Relaxed structures: R-3c ScBO3(10-11) on P3221 SiO2(10-10)

2 cells of ScBO3(10-11) on 2 of SiO2(10-10), with [1-210] along [1-210]; the film is strained by +2.3% and +2.2% in the plane and −1.2% along its normal. The learned potential PET-MAD placed the film on the substrate, for up to three pairs of terminations. DFT then relaxed up to 6 Å on each side of the interface, with the rest of the substrate held and the rest of the film rigid, and the same atoms of each slab alone.

The interface (20 B, 120 O, 20 Sc and 30 Si atoms), relaxed in r2SCAN+rVV10:
190
Lattice="4.874 0 0 0 10.7655 0 0 0 56" pbc="T T F"
O 4.473 4.505 7.25
O 4.473 9.888 7.25
Si 4.843 3.753 8.501
Si 4.843 9.136 8.501
O 4.135 2.419 9.043
O 4.135 7.802 9.043
O 1.075 4.196 9.597
O 1.075 9.578 9.597
O 2.128 1.178 10.187
O 2.128 6.56 10.187
Si 3.595 1.794 10.433
Si 3.595 7.177 10.433
Si 1.16 5.38 10.709
Si 1.16 10.763 10.709
O 4.555 0.599 10.939
O 4.555 5.982 10.939
O 3.562 2.972 11.535
O 3.562 8.355 11.535
O 1.696 4.76 12.092
O 1.696 10.143 12.092
Si 2.619 3.579 12.696
Si 2.619 8.961 12.696
O 1.676 2.396 13.26
O 1.676 7.778 13.26
O 3.544 4.193 13.86
O 3.544 9.575 13.86
O 4.529 1.19 14.429
O 4.529 6.573 14.429
Si 1.132 1.794 14.655
Si 1.132 7.177 14.655
Si 3.569 0 14.955
Si 3.569 5.383 14.955
O 2.092 0.604 15.181
O 2.092 5.987 15.181
O 1.107 2.984 15.749
O 1.107 8.367 15.749
O 4.112 4.779 16.347
O 4.112 10.161 16.347
Si 0.173 3.588 16.915
Si 0.173 8.971 16.915
O 4.112 2.398 17.483
O 4.112 7.781 17.483
O 1.107 4.193 18.081
O 1.107 9.575 18.081
O 2.092 1.19 18.65
O 2.092 6.573 18.65
Si 3.569 1.794 18.876
Si 3.569 7.177 18.876
Si 1.132 0 19.176
Si 1.132 5.383 19.176
O 4.529 0.604 19.402
O 4.529 5.987 19.402
O 3.544 2.984 19.97
O 3.544 8.367 19.97
O 1.675 4.779 20.568
O 1.675 10.161 20.568
Si 2.61 3.588 21.136
Si 2.61 8.971 21.136
O 1.675 2.398 21.704
O 1.675 7.781 21.704
O 3.544 4.193 22.302
O 3.544 9.575 22.302
O 4.529 1.19 22.871
O 4.529 6.573 22.871
Si 1.132 1.794 23.097
Si 1.132 7.177 23.097
Si 3.591 5.385 23.392
Si 3.572 10.763 23.398
O 2.085 0.585 23.596
O 2.109 5.987 23.616
O 1.148 2.958 24.214
O 0.992 8.269 24.273
O 4.266 4.859 24.746
O 4.132 10.174 24.788
Si 0.424 3.803 25.379
Si 0.097 8.946 25.436
O 4.361 2.843 26.268
O 1.568 4.411 26.349
O 3.961 8.024 26.269
O 1.196 9.549 26.46
O 2.492 1.085 26.553
Si 1.508 0.068 27.319
Si 3.701 1.874 27.305
O 4.62 5.827 27.442
Si 1.261 5.358 27.648
O 2.21 6.649 27.674
Si 3.751 7.171 27.673
O 0.085 0.789 27.753
O 2.379 10.379 28.656
O 3.182 2.244 28.767
O 1.272 4.455 29.017
O 4.156 7.975 28.98
Sc 4.072 0.597 29.723
O 3.93 4.763 29.999
B 1.953 10.047 29.963
B 0.373 4.619 30.103
O 0.642 10.059 30.17
Sc 2.724 3.449 30.786
O 1.642 7.367 30.911
Sc 4.744 8.211 30.881
O 2.949 10.046 30.899
O 4.364 2.049 30.987
O 1.01 4.494 31.307
O 1.582 1.555 31.95
O 3.734 6.828 31.985
B 2.343 6.922 31.988
B 0.221 1.614 32.087
O 3.23 3.986 32.784
O 0.757 9.4 32.777
Sc 0.026 5.304 33.002
Sc 2.428 10.696 33.013
O 4.351 1.173 33.156
O 1.693 6.603 33.172
O 1.105 3.683 33.938
B 2.49 3.69 33.916
B 0.059 9.093 33.912
O 3.535 9.084 33.887
O 1.768 0.819 34.764
O 4.205 6.201 34.764
Sc 0.04 2.113 34.924
Sc 2.477 7.496 34.924
O 3.183 3.411 35.086
O 0.746 8.794 35.086
B 2.476 0.494 35.908
O 3.863 0.492 35.908
B 0.039 5.877 35.908
O 1.426 5.875 35.908
O 0.748 2.955 36.733
O 3.185 8.337 36.733
Sc 2.474 4.255 36.893
Sc 0.037 9.637 36.893
O 1.769 0.167 37.052
O 4.206 5.55 37.052
B 0.039 2.633 37.877
O 3.526 2.634 37.877
O 1.089 8.017 37.877
B 2.476 8.016 37.877
O 1.768 5.1 38.701
O 4.205 10.483 38.701
Sc 2.477 1.012 38.861
Sc 0.04 6.395 38.861
O 0.746 2.31 39.022
O 3.183 7.693 39.022
B 2.476 4.776 39.844
O 3.863 4.774 39.844
B 0.039 10.159 39.844
O 1.426 10.157 39.844
O 3.185 1.854 40.669
O 0.748 7.237 40.669
Sc 0.037 3.154 40.829
Sc 2.474 8.537 40.829
O 1.769 4.449 40.988
O 4.206 9.832 40.988
O 1.089 1.533 41.813
B 2.476 1.532 41.813
B 0.039 6.915 41.813
O 3.526 6.916 41.813
O 4.205 4 42.637
O 1.768 9.382 42.637
Sc 2.477 5.294 42.797
Sc 0.04 10.677 42.797
O 3.183 1.209 42.958
O 0.746 6.592 42.958
B 0.048 3.685 43.76
O 1.428 3.705 43.8
B 2.474 9.071 43.789
O 3.861 9.089 43.806
O 0.739 0.901 44.436
O 3.187 6.177 44.604
Sc 2.474 2.084 44.77
Sc 0.049 7.437 44.834
O 4.21 3.352 44.905
O 1.767 8.763 44.939
B 0.116 0.565 45.601
O 3.63 0.588 45.795
B 2.547 5.816 45.801
O 1.149 5.864 45.849
O 0.964 0.294 46.641
Sc 0.001 4.254 46.593
O 4.218 8.344 46.594
O 1.783 2.949 46.658
Sc 2.548 9.581 46.748
O 3.302 5.393 46.836
B 4.858 8.952 47.674
B 2.494 2.504 47.769
O 3.888 2.698 47.823
O 1.274 8.745 47.969
Sc 0.088 1.018 48.277
O 4.069 9.938 48.303
O 1.874 1.789 48.749

The strained slab of R-3c ScBO3(10-11) alone (20 B, 60 O and 20 Sc atoms), relaxed in r2SCAN+rVV10:
100
Lattice="4.874 0 0 0 10.7655 0 0 0 33.6" pbc="T T F"
O 3.07 0.265 6.922
Sc 0.002 1.008 7.367
O 0.889 2.855 7.371
O 3.677 4.044 7.698
O 1.062 10.098 7.845
B 2.457 10.301 7.9
B 0.094 3.841 7.995
O 1.653 7.411 8.828
Sc 2.401 3.199 8.91
O 3.999 1.729 9.011
O 3.169 9.847 9.005
O 0.738 4.45 9.073
Sc 0.077 8.542 9.059
O 3.808 6.927 9.811
O 1.331 1.428 9.866
B 2.41 6.977 9.861
B 4.842 1.453 10.052
O 3.185 4.023 10.721
Sc 0.029 5.353 10.828
O 0.742 9.438 10.756
Sc 2.481 10.698 10.897
O 1.771 6.61 11.056
O 4.214 1.123 11.217
O 1.091 3.696 11.855
B 2.478 3.719 11.872
B 0.033 9.105 11.901
O 3.526 9.082 11.86
O 1.771 0.816 12.704
O 4.207 6.198 12.704
Sc 0.042 2.11 12.864
Sc 2.479 7.493 12.864
O 3.186 3.408 13.026
O 0.749 8.791 13.026
B 2.478 0.491 13.848
O 3.866 0.489 13.848
B 0.041 5.874 13.848
O 1.429 5.872 13.848
O 0.751 2.952 14.673
O 3.188 8.334 14.673
Sc 2.477 4.252 14.833
Sc 0.04 9.634 14.833
O 1.771 0.164 14.992
O 4.208 5.547 14.992
B 0.042 2.63 15.817
O 3.528 2.631 15.817
O 1.091 8.014 15.817
B 2.478 8.013 15.817
O 1.771 5.097 16.641
O 4.207 10.48 16.641
Sc 2.479 1.009 16.801
Sc 0.042 6.392 16.801
O 0.749 2.307 16.962
O 3.186 7.69 16.962
B 2.478 4.773 17.784
O 3.866 4.771 17.784
B 0.041 10.156 17.784
O 1.429 10.154 17.784
O 3.188 1.851 18.609
O 0.751 7.233 18.609
Sc 0.04 3.151 18.769
Sc 2.477 8.533 18.769
O 1.771 4.446 18.928
O 4.208 9.829 18.928
O 1.091 1.53 19.753
B 2.478 1.529 19.753
B 0.042 6.912 19.753
O 3.528 6.913 19.753
O 4.207 3.996 20.577
O 1.771 9.379 20.577
Sc 2.479 5.291 20.737
Sc 0.042 10.674 20.737
O 3.186 1.206 20.898
O 0.749 6.589 20.898
B 0.05 3.682 21.7
O 1.43 3.702 21.74
B 2.477 9.068 21.729
O 3.864 9.086 21.746
O 0.741 0.898 22.377
O 3.189 6.174 22.544
Sc 2.477 2.081 22.71
O 4.212 3.349 22.845
Sc 0.051 7.434 22.774
O 1.77 8.76 22.879
B 0.118 0.562 23.541
O 3.632 0.585 23.735
B 2.55 5.813 23.741
O 1.152 5.861 23.789
Sc 0.004 4.251 24.533
O 4.221 8.341 24.534
O 0.966 0.291 24.581
O 1.785 2.946 24.598
Sc 2.551 9.577 24.689
O 3.305 5.39 24.776
B 4.861 8.949 25.614
B 2.497 2.501 25.709
O 3.89 2.695 25.763
O 1.276 8.742 25.909
Sc 0.09 1.015 26.217
O 4.071 9.935 26.243
O 1.876 1.786 26.69

The interface (20 B, 120 O, 20 Sc and 30 Si atoms), relaxed in r2SCAN+rVV10:
190
Lattice="4.874 0 0 0 10.7655 0 0 0 56" pbc="T T F"
O 0.984 3.946 7.594
O 0.984 9.328 7.594
O 2.753 0.761 7.833
O 2.753 6.143 7.833
Si 1.468 5.165 8.383
Si 1.468 10.547 8.383
Si 3.839 1.584 8.601
Si 3.839 6.967 8.601
O 0.406 1.032 8.69
O 0.406 6.415 8.69
O 3.558 2.802 9.546
O 3.558 8.185 9.546
O 1.97 4.863 9.948
O 1.97 10.246 9.948
Si 2.636 3.586 10.643
Si 2.636 8.969 10.643
O 1.626 2.47 11.218
O 1.626 7.852 11.218
O 3.572 4.16 11.829
O 3.572 9.543 11.829
O 4.532 1.18 12.352
O 4.532 6.563 12.352
Si 1.129 1.802 12.597
Si 1.129 7.185 12.597
Si 3.569 0 12.898
Si 3.569 5.383 12.898
O 2.092 0.604 13.124
O 2.092 5.987 13.124
O 1.107 2.984 13.693
O 1.107 8.367 13.693
O 4.112 4.779 14.29
O 4.112 10.161 14.29
Si 0.173 3.588 14.859
Si 0.173 8.971 14.859
O 4.112 2.398 15.427
O 4.112 7.781 15.427
O 1.107 4.193 16.025
O 1.107 9.575 16.025
O 2.092 1.19 16.593
O 2.092 6.573 16.593
Si 3.569 1.794 16.819
Si 3.569 7.177 16.819
Si 1.132 0 17.119
Si 1.132 5.383 17.119
O 4.529 0.604 17.345
O 4.529 5.987 17.345
O 3.544 2.984 17.913
O 3.544 8.367 17.913
O 1.675 4.779 18.512
O 1.675 10.161 18.512
Si 2.61 3.588 19.08
Si 2.61 8.971 19.08
O 1.675 2.398 19.648
O 1.675 7.781 19.648
O 3.544 4.193 20.246
O 3.544 9.575 20.246
O 4.529 1.19 20.814
O 4.529 6.573 20.814
Si 1.132 1.794 21.04
Si 1.132 7.177 21.04
Si 3.569 0 21.34
Si 3.569 5.383 21.34
O 2.092 0.604 21.566
O 2.092 5.987 21.566
O 1.107 2.984 22.134
O 1.107 8.367 22.134
O 4.107 4.781 22.729
O 4.143 10.178 22.733
Si 0.196 3.616 23.299
Si 0.179 8.97 23.313
O 4.077 7.808 23.869
O 4.161 2.458 23.95
O 1.175 4.252 24.396
O 1.119 9.531 24.511
O 2.156 1.152 24.905
O 2.032 6.637 25.057
Si 3.593 1.787 25.293
Si 3.533 7.179 25.255
Si 1.198 0.019 25.528
Si 1.104 5.401 25.529
O 4.475 5.954 25.716
O 4.581 0.587 25.77
O 3.535 8.342 26.375
O 3.437 2.859 26.491
O 1.621 4.735 26.885
O 1.838 10.318 26.972
Si 2.229 3.36 27.467
Si 2.814 9.105 27.586
O 1.208 2.15 27.683
O 4.1 9.906 28.355
O 1.885 8.325 28.601
Sc 1.019 0.675 28.928
O 2.855 3.79 28.933
O 0.675 4.666 29.596
B 3.785 10.177 29.695
B 1.973 4.517 29.813
O 2.504 10.55 29.919
O 0.993 2.069 30.457
O 3.561 7.917 30.631
Sc 1.705 8.618 30.606
O 4.821 10.349 30.555
Sc 4.292 3.583 30.652
O 2.655 4.878 30.937
B 1.747 1.823 31.602
O 3.126 1.897 31.577
O 0.697 7.137 31.62
B 4.186 7.308 31.657
O 2.447 9.738 32.434
O 0.06 4.325 32.455
Sc 4.133 0.291 32.593
Sc 1.782 5.648 32.655
O 1.051 1.528 32.76
O 3.489 6.918 32.796
O 0.352 9.412 33.536
O 2.812 4.012 33.595
B 4.192 4.026 33.584
B 1.747 9.424 33.569
O 3.472 1.139 34.409
O 1.035 6.521 34.409
Sc 1.744 2.433 34.569
Sc 4.181 7.816 34.569
O 0.013 3.731 34.73
O 2.451 9.114 34.73
O 0.694 0.812 35.552
B 4.18 0.814 35.552
B 1.743 6.197 35.552
O 3.131 6.195 35.552
O 2.452 3.275 36.377
O 0.015 8.658 36.377
Sc 4.179 4.575 36.537
Sc 1.742 9.957 36.537
O 3.473 0.487 36.696
O 1.036 5.87 36.696
O 0.356 2.954 37.521
B 1.743 2.953 37.521
O 2.793 8.337 37.521
B 4.18 8.336 37.521
O 1.035 0.038 38.345
O 3.472 5.42 38.345
Sc 4.181 1.332 38.505
Sc 1.744 6.715 38.505
O 2.451 2.63 38.666
O 0.013 8.013 38.666
O 0.694 5.094 39.488
B 4.18 5.096 39.489
B 1.743 10.479 39.489
O 3.131 10.477 39.488
O 0.015 2.174 40.313
O 2.452 7.556 40.313
Sc 1.742 3.474 40.473
Sc 4.179 8.857 40.473
O 3.473 4.769 40.632
O 1.036 10.152 40.632
O 2.793 1.853 41.457
B 4.18 1.852 41.457
O 0.356 7.236 41.457
B 1.743 7.235 41.457
O 1.035 4.319 42.281
O 3.472 9.702 42.281
Sc 1.744 0.231 42.441
Sc 4.181 5.614 42.441
O 0.013 1.529 42.602
O 2.451 6.912 42.602
B 1.752 4.005 43.404
O 3.132 4.025 43.444
B 4.179 9.391 43.433
O 0.692 9.409 43.45
O 2.443 1.221 44.081
O 0.017 6.497 44.248
Sc 4.179 2.404 44.414
O 1.04 3.672 44.549
Sc 1.753 7.757 44.478
O 3.472 9.083 44.583
B 1.82 0.885 45.245
O 0.46 0.908 45.439
B 4.252 6.137 45.445
O 2.853 6.184 45.493
Sc 1.705 4.574 46.237
O 1.049 8.664 46.238
O 2.668 0.614 46.285
O 3.487 3.269 46.302
Sc 4.252 9.9 46.393
O 0.132 5.713 46.48
B 1.688 9.272 47.319
B 4.198 2.824 47.413
O 0.718 3.018 47.467
O 2.978 9.065 47.613
Sc 1.792 1.338 47.921
O 0.899 10.258 47.947
O 3.578 2.109 48.394
